Relaxed structures: I4/mmm La2BiO2(103) on Cmcm YGe3(010)

2 cells of La2BiO2(103) on 5 of YGe3(010), with [010] along [100]; the film is strained by +4.2% and −1.5% in the plane and −1.3% along its normal. The learned potential PET-MAD placed the film on the substrate, for up to three pairs of terminations. DFT then relaxed up to 6 Å on each side of the interface, with the rest of the substrate held and the rest of the film rigid, and the same atoms of each slab alone.

The interface (8 Bi, 60 Ge, 16 La, 16 O and 20 Y atoms), relaxed in r2SCAN+rVV10:
120
Lattice="0 3.9983 0 -19.4311 0 0 0 0 44.8" pbc="T T F"
Ge -16.515 0 6.705
Ge -12.629 0 6.705
Ge -8.743 0 6.705
Ge -4.857 0 6.705
Ge -0.97 0 6.705
Ge -18.464 1.999 6.675
Ge -14.577 1.999 6.675
Ge -10.691 1.999 6.675
Ge -6.805 1.999 6.675
Ge -2.919 1.999 6.675
Ge -18.456 2.006 9.161
Ge -14.57 2.006 9.161
Ge -10.683 2.006 9.161
Ge -6.797 2.006 9.161
Ge -2.911 2.006 9.161
Ge -16.526 3.996 9.208
Ge -12.64 3.996 9.208
Ge -8.754 3.996 9.208
Ge -4.867 3.996 9.208
Ge -0.981 3.996 9.208
Y -16.517 1.999 11.47
Y -12.63 1.999 11.47
Y -8.744 1.999 11.47
Y -4.858 1.999 11.47
Y -0.972 1.999 11.47
Ge -18.46 0 12.434
Ge -14.573 0 12.434
Ge -10.687 0 12.434
Ge -6.801 0 12.434
Ge -2.915 0 12.434
Ge -16.517 0 14.03
Ge -12.63 0 14.03
Ge -8.744 0 14.03
Ge -4.858 0 14.03
Ge -0.972 0 14.03
Y -18.46 1.999 14.994
Y -14.573 1.999 14.994
Y -10.687 1.999 14.994
Y -6.801 1.999 14.994
Y -2.915 1.999 14.994
Ge -18.46 0 17.236
Ge -14.573 0 17.236
Ge -10.687 0 17.236
Ge -6.801 0 17.236
Ge -2.915 0 17.236
Ge -16.517 1.999 17.282
Ge -12.63 1.999 17.282
Ge -8.744 1.999 17.282
Ge -4.858 1.999 17.282
Ge -0.972 1.999 17.282
Ge -18.46 0 19.705
Ge -14.573 0 19.705
Ge -10.687 0 19.705
Ge -6.801 0 19.705
Ge -2.915 0 19.705
Ge -16.517 1.999 19.75
Ge -12.63 1.999 19.75
Ge -8.744 1.999 19.75
Ge -4.858 1.999 19.75
Ge -0.972 1.999 19.75
Y -0.982 3.99 21.92
Y -4.891 0.028 21.984
Y -16.478 3.979 21.975
Y -12.617 3.992 22.049
Y -8.77 0.033 22.058
Ge -18.441 1.975 22.742
Ge -2.968 2.014 22.837
Ge -14.525 1.973 23.038
Ge -6.787 2.06 23.026
Ge -10.744 2.013 23.206
Ge -0.942 1.972 24.305
Ge -16.652 1.93 24.51
Ge -8.675 2.108 24.694
Ge -4.743 2.088 24.683
Ge -12.737 1.969 24.922
Y -2.722 0.002 25.181
Y -18.589 3.946 25.217
Y -14.828 3.921 25.337
Y -6.705 0.203 25.444
Y -10.628 0.02 25.581
O -15.547 3.625 27.413
O -6.479 0.87 27.537
Bi -0.894 3.42 27.909
Bi -10.411 1.498 28.246
La -4.149 1.104 28.387
La -16.5 1.611 28.402
La -13.273 3.478 28.454
La -7.345 2.935 28.699
O -14.338 1.499 29.13
O -4.974 3.076 29.16
O -3.341 1.181 30.569
O -12.949 3.419 30.686
La -0.967 1.249 31.244
Bi -17.167 3.465 31.172
La -10.588 3.359 31.319
Bi -7.408 1.135 31.411
La -4.237 3.174 31.525
La -13.873 1.416 31.559
O -11.541 1.36 32.143
O -1.853 3.248 32.08
O -0.335 1.298 33.601
O -10.05 3.297 33.601
La -17.486 1.299 34.277
La -7.771 3.298 34.277
La -10.985 1.302 34.445
Bi -4.486 1.279 34.43
Bi -14.202 3.278 34.43
La -1.269 3.301 34.445
O -8.675 1.298 35.144
O -18.391 3.297 35.144
O -17.003 1.296 36.641
O -7.287 3.296 36.641
La -14.749 1.302 37.416
La -8.198 1.3 37.406
La -17.914 3.299 37.406
La -5.034 3.301 37.416
Bi -1.683 1.288 37.518
Bi -11.399 3.287 37.518
O -5.942 1.297 38.119
O -15.658 3.296 38.119

The strained slab of I4/mmm La2BiO2(103) alone (8 Bi, 16 La and 16 O atoms), relaxed in r2SCAN+rVV10:
40
Lattice="0 3.9983 0 -19.4311 0 0 0 0 24" pbc="T T F"
O -6.003 1.313 6.773
O -15.719 3.313 6.773
Bi -10.233 1.311 7.271
Bi -0.518 3.31 7.271
La -16.613 1.315 7.505
La -3.736 1.314 7.468
La -13.451 3.313 7.468
La -6.898 3.313 7.505
O -14.342 1.314 8.228
O -4.626 3.313 8.228
O -3.196 1.314 9.72
O -12.912 3.313 9.72
La -0.865 1.316 10.403
La -10.58 3.315 10.403
Bi -7.252 1.313 10.516
Bi -16.968 3.312 10.515
La -13.812 1.313 10.604
La -4.096 3.312 10.604
O -11.508 1.315 11.252
O -1.793 3.314 11.252
O -0.333 1.317 12.734
O -10.049 3.316 12.734
La -17.485 1.318 13.41
La -7.769 3.318 13.41
La -10.983 1.321 13.578
Bi -4.485 1.298 13.563
Bi -14.2 3.297 13.563
La -1.268 3.32 13.578
O -8.674 1.317 14.277
O -18.389 3.316 14.277
O -17.001 1.316 15.774
O -7.286 3.315 15.774
La -14.748 1.321 16.549
La -8.197 1.319 16.539
La -17.912 3.318 16.539
La -5.032 3.32 16.549
Bi -1.682 1.307 16.651
Bi -11.397 3.306 16.651
O -5.941 1.316 17.252
O -15.656 3.315 17.252

The interface (8 Bi, 60 Ge, 16 La, 16 O and 20 Y atoms), relaxed in r2SCAN+rVV10:
120
Lattice="0 3.9983 0 -19.4311 0 0 0 0 44.8" pbc="T T F"
Ge -18.459 1.987 6.746
Ge -14.573 1.987 6.746
Ge -10.687 1.987 6.746
Ge -6.801 1.987 6.746
Ge -2.914 1.987 6.746
Ge -16.489 0.005 6.766
Ge -12.603 0.005 6.766
Ge -8.717 0.005 6.766
Ge -4.83 0.005 6.766
Ge -0.944 0.005 6.766
Y -16.517 1.996 9.213
Y -12.631 1.996 9.213
Y -8.745 1.996 9.213
Y -4.859 1.996 9.213
Y -0.973 1.996 9.213
Ge -18.46 3.995 10.087
Ge -14.574 3.995 10.087
Ge -10.688 3.995 10.087
Ge -6.801 3.995 10.087
Ge -2.915 3.995 10.087
Ge -16.517 0 11.698
Ge -12.63 0 11.698
Ge -8.744 0 11.698
Ge -4.858 0 11.698
Ge -0.972 0 11.698
Y -18.46 1.999 12.661
Y -14.573 1.999 12.661
Y -10.687 1.999 12.661
Y -6.801 1.999 12.661
Y -2.915 1.999 12.661
Ge -18.46 0 14.903
Ge -14.573 0 14.903
Ge -10.687 0 14.903
Ge -6.801 0 14.903
Ge -2.915 0 14.903
Ge -16.517 1.999 14.949
Ge -12.63 1.999 14.949
Ge -8.744 1.999 14.949
Ge -4.858 1.999 14.949
Ge -0.972 1.999 14.949
Ge -18.46 0 17.372
Ge -14.573 0 17.372
Ge -10.687 0 17.372
Ge -6.801 0 17.372
Ge -2.915 0 17.372
Ge -16.517 1.999 17.418
Ge -12.63 1.999 17.418
Ge -8.744 1.999 17.418
Ge -4.858 1.999 17.418
Ge -0.972 1.999 17.418
Y -16.517 0 19.66
Y -12.63 0 19.66
Y -8.744 0 19.66
Y -4.858 0 19.66
Y -0.972 0 19.66
Ge -18.46 1.999 20.623
Ge -14.573 1.999 20.623
Ge -10.687 1.999 20.623
Ge -6.801 1.999 20.623
Ge -2.915 1.999 20.623
Ge -16.505 2.013 22.209
Ge -12.621 2.002 22.21
Ge -8.75 2.007 22.211
Ge -4.858 2.001 22.219
Ge -0.975 1.997 22.214
Y -6.8 0.015 23.095
Y -18.466 0.018 23.158
Y -14.582 0.015 23.204
Y -10.651 0.005 23.244
Y -2.912 3.978 23.182
Ge -7.105 2.047 25.237
Ge -12.689 0.009 25.43
Ge -3.103 1.865 25.381
Ge -18.213 2.025 25.422
Ge -16.582 3.984 25.515
Ge -8.623 0.032 25.606
Ge -14.418 2.011 25.648
Ge -11.017 1.988 25.596
Ge -1.034 3.276 25.592
Ge -4.878 3.667 25.618
O -1.119 3.874 27.422
O -10.817 1.995 27.465
La -8.466 1.989 28.247
La -18.207 3.909 28.226
Bi -14.876 1.908 28.328
Bi -5.135 3.965 28.307
La -2.012 1.859 28.398
La -11.726 3.99 28.449
O -19.174 1.903 29.077
O -9.462 3.984 29.121
O -17.648 3.922 30.546
O -7.924 1.969 30.566
Bi -12.112 1.968 31.327
La -5.641 1.958 31.266
La -15.362 3.937 31.266
Bi -2.374 3.918 31.32
La -18.595 1.923 31.394
La -8.875 3.968 31.416
O -16.276 1.939 32.082
O -6.549 3.957 32.084
O -5.12 1.951 33.572
O -14.836 3.95 33.572
La -2.841 1.952 34.248
La -12.556 3.951 34.248
Bi -9.272 1.932 34.402
La -15.77 1.955 34.416
Bi -18.987 3.931 34.402
La -6.055 3.954 34.416
O -13.46 1.951 35.115
O -3.745 3.95 35.115
O -2.357 1.949 36.613
O -12.073 3.949 36.613
La -12.983 1.952 37.377
La -0.103 1.955 37.387
La -9.819 3.954 37.387
La -3.268 3.952 37.377
Bi -6.469 1.941 37.489
Bi -16.184 3.94 37.489
O -10.728 1.95 38.09
O -1.012 3.949 38.09

The interface (8 Bi, 60 Ge, 16 La, 16 O and 20 Y atoms), relaxed in r2SCAN+rVV10:
120
Lattice="0 3.9983 0 -19.4311 0 0 0 0 44.8" pbc="T T F"
Y -16.519 0.003 6.819
Y -12.632 0.003 6.819
Y -8.746 0.003 6.819
Y -4.86 0.003 6.819
Y -0.974 0.003 6.819
Ge -18.461 2 7.337
Ge -14.575 2 7.337
Ge -10.689 2 7.337
Ge -6.802 2 7.337
Ge -2.916 2 7.337
Ge -16.515 1.999 9.052
Ge -12.629 1.999 9.052
Ge -8.743 1.999 9.052
Ge -4.857 1.999 9.052
Ge -0.97 1.999 9.052
Y -18.459 3.997 10.038
Y -14.572 3.997 10.038
Y -10.686 3.997 10.038
Y -6.8 3.997 10.038
Y -2.914 3.997 10.038
Ge -16.517 0 12.3
Ge -12.63 0 12.3
Ge -8.744 0 12.3
Ge -4.858 0 12.3
Ge -0.972 0 12.3
Ge -18.46 1.999 12.254
Ge -14.573 1.999 12.254
Ge -10.687 1.999 12.254
Ge -6.801 1.999 12.254
Ge -2.915 1.999 12.254
Ge -18.46 1.999 14.723
Ge -14.573 1.999 14.723
Ge -10.687 1.999 14.723
Ge -6.801 1.999 14.723
Ge -2.915 1.999 14.723
Ge -16.517 0 14.769
Ge -12.63 0 14.769
Ge -8.744 0 14.769
Ge -4.858 0 14.769
Ge -0.972 0 14.769
Y -16.517 1.999 17.011
Y -12.63 1.999 17.011
Y -8.744 1.999 17.011
Y -4.858 1.999 17.011
Y -0.972 1.999 17.011
Ge -18.46 0 17.974
Ge -14.573 0 17.974
Ge -10.687 0 17.974
Ge -6.801 0 17.974
Ge -2.915 0 17.974
Ge -16.517 0 19.571
Ge -12.63 0 19.571
Ge -8.744 0 19.571
Ge -4.858 0 19.571
Ge -0.972 0 19.571
Y -18.46 1.999 20.535
Y -14.573 1.999 20.535
Y -10.687 1.999 20.535
Y -6.801 1.999 20.535
Y -2.915 1.999 20.535
Ge -18.336 0.057 22.736
Ge -12.586 1.942 22.738
Ge -2.638 3.901 22.72
Ge -14.739 0.033 22.78
Ge -4.864 2.308 22.807
Ge -8.749 2.403 22.758
Ge -1.021 1.908 22.908
Ge -10.923 3.942 22.855
Ge -6.752 0.043 23.003
Ge -16.507 1.929 23.065
Ge -9.015 2.026 25.149
Ge -12.773 1.98 25.244
Ge -4.696 1.997 25.205
Ge -14.34 3.938 25.201
Ge -18.669 3.965 25.152
Ge -10.672 0.063 25.325
Ge -0.854 1.977 25.367
Ge -3.181 0.023 25.455
Ge -6.878 0.849 25.465
Ge -16.527 2.787 25.538
O -3.035 3.983 27.441
O -12.845 1.992 27.803
Bi -7.043 3.808 28.024
Bi -16.85 1.816 28.115
La -10.508 1.996 28.064
La -0.675 3.979 28.068
La -3.914 1.978 28.326
La -13.661 3.993 28.44
O -1.619 1.979 28.945
O -11.306 3.992 28.99
O -9.788 1.987 30.389
O -0.12 3.976 30.397
La -7.53 1.982 31.102
La -17.279 3.975 31.122
Bi -4.266 3.982 31.227
La -1.075 1.977 31.252
La -10.729 3.986 31.251
Bi -13.795 1.985 31.432
O -18.186 1.98 31.931
O -8.429 3.985 31.935
O -7.082 1.982 33.441
O -16.797 3.981 33.441
La -4.803 1.983 34.117
La -14.518 3.982 34.117
La -17.732 1.986 34.284
Bi -11.234 1.963 34.27
La -8.016 3.985 34.284
Bi -1.518 3.962 34.27
O -15.422 1.982 34.983
O -5.707 3.981 34.983
O -4.319 1.981 36.481
O -14.034 3.98 36.481
La -14.945 1.984 37.245
La -5.23 3.983 37.245
La -2.065 1.986 37.255
La -11.781 3.985 37.255
Bi -8.431 1.972 37.357
Bi -18.146 3.971 37.357
O -12.689 1.981 37.958
O -2.974 3.98 37.958
